Relaxed point defects in TeSe2Sr3 (Immm)

Each is one defect in a periodic cell, named by the atoms that it adds and removes. Nearby atoms may have rearranged, and its site needn't be the most stable one. Unless it was free, the lattice is the bulk crystal's, which may come from another functional.

Sr in place of one Te atom (Se16Sr25Te7, charge +2), relaxed in r2SCAN+rVV10:
48
Lattice="9.0087 0 -6.408 -9.0087 0 -6.408 0 13.5541 0" pbc="T T T"
Se -2.142 2.133 -9.823
Se -2.144 11.417 -9.813
Se 2.319 2.241 -9.605
Sr -4.497 4.414 -9.577
Sr 0.032 4.37 -9.623
Te -2.228 6.774 -9.623
Te 2.254 6.777 -9.622
Sr -4.495 9.139 -9.578
Sr 0.031 9.181 -9.623
Se 2.32 11.309 -9.603
Sr -4.461 13.552 -9.61
Sr 0.225 13.549 -9.475
Te -4.495 0.001 -6.413
Te 0.031 0 -6.391
Te 4.602 0.003 -6.411
Sr -6.736 2.395 -6.41
Sr -2.251 2.375 -6.406
Sr 2.252 2.431 -6.405
Sr 6.5 2.939 -6.424
Se -4.483 4.51 -6.411
Se -0.057 4.489 -6.41
Se -8.988 4.554 -6.409
Se 4.308 4.727 -6.409
Sr -6.751 6.777 -6.411
Sr -2.263 6.778 -6.408
Sr 2.042 6.781 -6.41
Sr 6.762 6.781 -6.407
Se 4.318 8.837 -6.409
Se -8.987 8.995 -6.41
Se -4.486 9.044 -6.41
Se -0.057 9.067 -6.41
Sr 6.514 10.633 -6.423
Sr 2.255 11.124 -6.405
Sr -6.745 11.163 -6.409
Sr -2.253 11.179 -6.407
Sr 7.814 0.025 -6.327
Sr 0.207 13.549 -3.297
Se 2.317 2.241 -3.21
Sr -4.5 4.418 -3.244
Sr 0.032 4.372 -3.197
Te -2.228 6.774 -3.193
Te 2.257 6.776 -3.2
Sr -4.497 9.136 -3.243
Sr 0.031 9.18 -3.198
Se 2.318 11.31 -3.211
Sr -4.455 13.552 -3.214
Se -2.153 2.149 -3.018
Se -2.155 11.401 -3.028

Sr in place of one Te atom (Se16Sr25Te7, charge +4), loosely relaxed in r2SCAN+rVV10:
48
Lattice="9.0087 0 -6.408 -9.0087 0 -6.408 0 13.5541 0" pbc="T T T"
Sr -1.429 0.002 -11.795
Se -2.103 2.081 -9.863
Se -2.102 11.479 -9.866
Se 2.302 2.214 -9.671
Sr 0.032 4.384 -9.655
Te -2.212 6.776 -9.66
Te 2.229 6.78 -9.685
Sr 0.027 9.173 -9.655
Se 2.303 11.338 -9.672
Sr 0.375 -0.001 -9.136
Sr 6.495 2.895 -6.627
Sr 6.494 10.656 -6.625
Se -0.039 4.472 -6.459
Se -4.417 4.573 -6.457
Sr -6.746 6.775 -6.465
Sr 2.055 6.778 -6.462
Se -4.419 8.981 -6.456
Se -0.038 9.085 -6.458
Te -4.568 0 -6.435
Te 4.649 0.002 -6.441
Sr -2.245 2.39 -6.359
Sr 2.253 2.473 -6.358
Sr -6.587 2.575 -6.427
Se 4.332 4.712 -6.437
Sr -2.195 6.778 -6.44
Sr 6.768 6.781 -6.425
Se 4.33 8.842 -6.437
Sr -6.586 10.982 -6.427
Sr 2.256 11.083 -6.358
Sr -2.246 11.165 -6.363
Te 0.043 -0.001 -6.178
Sr -4.438 0 -3.252
Sr 0.032 4.409 -3.25
Sr -4.522 4.467 -3.284
Sr -4.519 9.088 -3.281
Se -2.196 2.203 -3.152
Sr 4.515 4.439 -3.223
Te -2.231 6.776 -3.206
Te 2.267 6.78 -3.244
Sr 0.03 9.144 -3.25
Sr 4.522 9.12 -3.225
Se -2.195 11.351 -3.153
Sr 4.387 13.552 -3.184
Sr 0.05 0.001 -3.122
Se 2.257 2.22 -3.143
Se 2.255 11.333 -3.143
Se 0.02 4.46 -0.038
Se 0.024 9.094 -0.038

Sr in place of one Te atom (Se16Sr25Te7, charge +3, atomic moments summing to 0.2 μB), loosely relaxed in r2SCAN+rVV10:
48
Lattice="9.0087 0 -6.408 -9.0087 0 -6.408 0 13.5541 0" pbc="T T T"
Sr -1.415 0.001 -11.767
Se -2.113 2.105 -9.818
Se -2.112 11.45 -9.818
Sr 0.033 4.387 -9.655
Te -2.219 6.778 -9.653
Te 2.238 6.777 -9.682
Sr 0.033 9.167 -9.655
Se 2.313 2.23 -9.626
Se 2.314 11.325 -9.626
Sr 0.389 0 -9.128
Sr 6.552 2.868 -6.657
Sr 6.552 10.688 -6.657
Se -4.47 4.531 -6.463
Se -0.036 4.497 -6.461
Sr -6.743 6.778 -6.47
Sr 2.092 6.778 -6.469
Se -4.47 9.024 -6.463
Se -0.036 9.058 -6.461
Te -4.523 0.001 -6.439
Te 4.644 0.001 -6.449
Sr -2.244 2.389 -6.385
Sr -6.691 2.461 -6.426
Sr 2.261 2.466 -6.355
Se 4.366 4.689 -6.44
Sr -2.24 6.778 -6.443
Sr 6.772 6.777 -6.426
Se 4.366 8.866 -6.44
Sr -6.691 11.094 -6.426
Sr 2.261 11.09 -6.355
Sr -2.244 11.166 -6.386
Te 0.054 0 -6.133
Sr -4.428 0.001 -3.258
Sr 0.036 4.41 -3.263
Sr -4.52 4.453 -3.301
Te 2.28 6.777 -3.258
Sr -4.52 9.102 -3.301
Sr 0.036 9.145 -3.263
Sr 4.389 0.001 -3.187
Se -2.216 2.235 -3.201
Se 2.267 2.236 -3.17
Sr 4.522 4.416 -3.219
Te -2.232 6.778 -3.215
Sr 4.522 9.139 -3.219
Se -2.216 11.32 -3.201
Se 2.268 11.319 -3.17
Sr 0.041 0 -2.999
Se 0.024 4.516 -0.041
Se 0.024 9.039 -0.041

Te in place of one Sr atom (Se32Sr47Te17, charge +2), relaxed in r2SCAN+rVV10:
96
Lattice="9.0087 0 -12.8159 9.0087 0 12.8159 9.0087 -13.5541 0" pbc="T T T"
Se 15.771 -11.309 -9.635
Sr 13.51 -9.175 -9.605
Te 11.262 -6.78 -9.596
Sr 13.51 -4.386 -9.606
Se 11.26 -2.241 -9.616
Sr 9.013 -0.006 -9.608
Sr 15.764 -11.157 -6.408
Sr 20.268 -11.17 -6.403
Se 13.499 -9.004 -6.389
Se 18.029 -9.004 -6.428
Sr 11.26 -6.78 -6.395
Sr 15.764 -6.78 -6.408
Se 9.021 -4.556 -6.389
Se 13.499 -4.556 -6.39
Sr 6.755 -2.403 -6.408
Sr 11.259 -2.39 -6.415
Te 4.51 -0.004 -6.408
Te 8.997 -0.003 -6.408
Se 11.26 -11.307 -3.19
Se 15.758 -11.309 -3.181
Se 20.268 -11.318 -3.2
Sr 8.999 -9.194 -3.239
Sr 13.522 -9.193 -3.24
Sr 18.019 -9.173 -3.211
Te 6.773 -6.78 -3.196
Te 15.748 -6.777 -3.197
Sr 8.999 -4.366 -3.242
Sr 13.521 -4.365 -3.243
Sr 18.02 -4.386 -3.211
Se 6.762 -2.251 -3.18
Se 11.26 -2.253 -3.19
Se 15.758 -2.251 -3.18
Sr 4.498 -0.006 -3.208
Sr 9.013 0.001 -3.208
Sr 13.507 0 -3.208
Te 11.261 -6.779 -3.008
Te 9.003 -13.535 0
Te 13.52 -13.533 0
Sr 11.26 -11.175 0
Sr 15.786 -11.172 0
Sr 20.27 -11.165 0
Sr 24.753 -11.172 0
Se 18.001 -9.021 0
Se 22.538 -9.022 0
Se 9.193 -8.834 0
Se 13.326 -8.833 0
Sr 6.723 -6.782 0
Te 11.261 -6.774 0
Sr 15.798 -6.781 0
Sr 20.27 -6.78 0
Se 9.199 -4.73 0
Se 13.32 -4.731 0
Se 4.522 -4.539 0
Se 18 -4.539 0
Sr 2.252 -2.396 0
Sr 6.732 -2.385 0
Sr 11.26 -2.382 0
Sr 15.79 -2.385 0
Te 9.001 -0.026 0
Te 13.521 -0.028 -0.001
Te 11.261 -6.779 3.007
Se 11.26 -11.307 3.189
Se 15.758 -11.309 3.18
Se 20.268 -11.318 3.2
Sr 8.999 -9.194 3.239
Sr 13.522 -9.193 3.24
Sr 18.019 -9.173 3.211
Te 6.773 -6.78 3.196
Te 15.748 -6.778 3.197
Sr 8.999 -4.366 3.241
Sr 13.521 -4.365 3.243
Sr 18.02 -4.386 3.21
Se 6.762 -2.251 3.18
Se 11.26 -2.253 3.19
Se 15.758 -2.251 3.179
Sr 4.498 -0.006 3.208
Sr 9.013 0.001 3.208
Sr 13.507 0.001 3.208
Sr 15.763 -11.157 6.408
Sr 20.268 -11.17 6.402
Se 13.499 -9.004 6.389
Se 18.029 -9.004 6.427
Sr 11.26 -6.78 6.394
Sr 15.764 -6.78 6.408
Se 9.021 -4.555 6.388
Se 13.499 -4.556 6.39
Sr 6.755 -2.403 6.408
Sr 11.259 -2.39 6.415
Te 4.51 -0.004 6.408
Te 8.997 -0.003 6.408
Se 15.771 -11.31 9.635
Sr 13.51 -9.175 9.605
Te 11.262 -6.78 9.596
Sr 13.51 -4.386 9.606
Se 11.26 -2.241 9.616
Sr 9.013 -0.006 9.608

One Sr vacancy (Se32Sr47Te16, charge -2), relaxed in r2SCAN+rVV10:
95
Lattice="9.0087 0 -12.8159 9.0087 0 12.8159 9.0087 -13.5541 0" pbc="T T T"
Sr 18.017 -13.419 -9.613
Se 15.664 -11.391 -9.614
Sr 13.585 -9.156 -9.614
Te 11.259 -6.766 -9.614
Sr 13.539 -4.387 -9.613
Se 11.259 -2.236 -9.613
Sr 15.818 -11.088 -6.503
Sr 20.217 -11.088 -6.503
Te 13.52 -13.533 -6.402
Te 18.018 -13.546 -6.405
Se 13.509 -8.993 -6.4
Sr 11.274 -6.756 -6.414
Sr 15.818 -6.798 -6.438
Se 9.009 -4.52 -6.409
Se 13.515 -4.517 -6.398
Sr 6.752 -2.376 -6.425
Sr 11.265 -2.376 -6.424
Se 18.018 -8.983 -6.202
Sr 13.513 -13.521 -3.206
Sr 18.018 -13.519 -3.211
Sr 22.522 -13.521 -3.206
Se 11.268 -11.304 -3.222
Se 15.759 -11.305 -3.189
Se 20.276 -11.304 -3.188
Sr 9.009 -9.157 -3.242
Sr 13.513 -9.162 -3.205
Sr 18.017 -9.157 -3.169
Te 6.746 -6.745 -3.213
Te 11.27 -6.745 -3.213
Te 15.755 -6.745 -3.198
Sr 9.008 -4.36 -3.206
Sr 13.513 -4.355 -3.205
Sr 18.017 -4.36 -3.204
Se 6.76 -2.214 -3.208
Se 11.257 -2.214 -3.208
Se 15.77 -2.214 -3.202
Se 9.009 -8.982 -0.209
Te 9.009 -13.548 -0.005
Te 13.504 -13.531 -0.011
Te 18.018 -13.532 -0.002
Te 22.53 -13.531 -0.011
Sr 15.753 -11.138 0.009
Sr 20.283 -11.138 0.009
Se 13.519 -8.994 -0.011
Se 18.018 -8.995 0.023
Se 22.517 -8.993 -0.011
Sr 6.809 -6.798 0.028
Sr 11.208 -6.799 0.028
Sr 15.752 -6.756 0.003
Sr 20.283 -6.756 0.003
Se 4.506 -4.516 -0.013
Se 9.009 -4.501 -0.022
Se 13.511 -4.516 -0.013
Se 18.017 -4.52 -0.001
Sr 2.257 -2.376 0.014
Sr 6.751 -2.379 0.004
Sr 11.267 -2.379 0.004
Sr 15.76 -2.376 0.014
Sr 11.208 -11.088 0.092
Sr 24.827 -11.088 0.092
Sr 13.519 -13.546 3.202
Sr 18.018 -13.536 3.203
Sr 22.516 -13.545 3.202
Se 11.362 -11.39 3.203
Se 15.775 -11.291 3.203
Se 20.26 -11.291 3.202
Sr 13.44 -9.155 3.203
Sr 18.017 -9.155 3.203
Te 6.757 -6.753 3.203
Te 11.259 -6.752 3.202
Te 15.766 -6.767 3.202
Sr 9.008 -4.422 3.202
Sr 13.487 -4.387 3.202
Sr 18.017 -4.358 3.203
Se 6.774 -2.22 3.202
Se 11.243 -2.221 3.202
Se 15.767 -2.235 3.202
Te 13.505 -13.532 6.415
Te 18.018 -13.531 6.409
Sr 15.752 -11.138 6.396
Sr 20.283 -11.137 6.396
Se 13.519 -8.994 6.416
Se 18.017 -8.996 6.382
Sr 11.208 -6.799 6.377
Sr 15.752 -6.756 6.402
Se 9.009 -4.5 6.427
Se 13.512 -4.516 6.418
Sr 6.751 -2.379 6.401
Sr 11.266 -2.38 6.401
Sr 18.018 -13.518 9.617
Se 15.759 -11.304 9.594
Sr 13.513 -9.161 9.61
Te 11.27 -6.745 9.618
Sr 13.512 -4.355 9.611
Se 11.257 -2.214 9.614
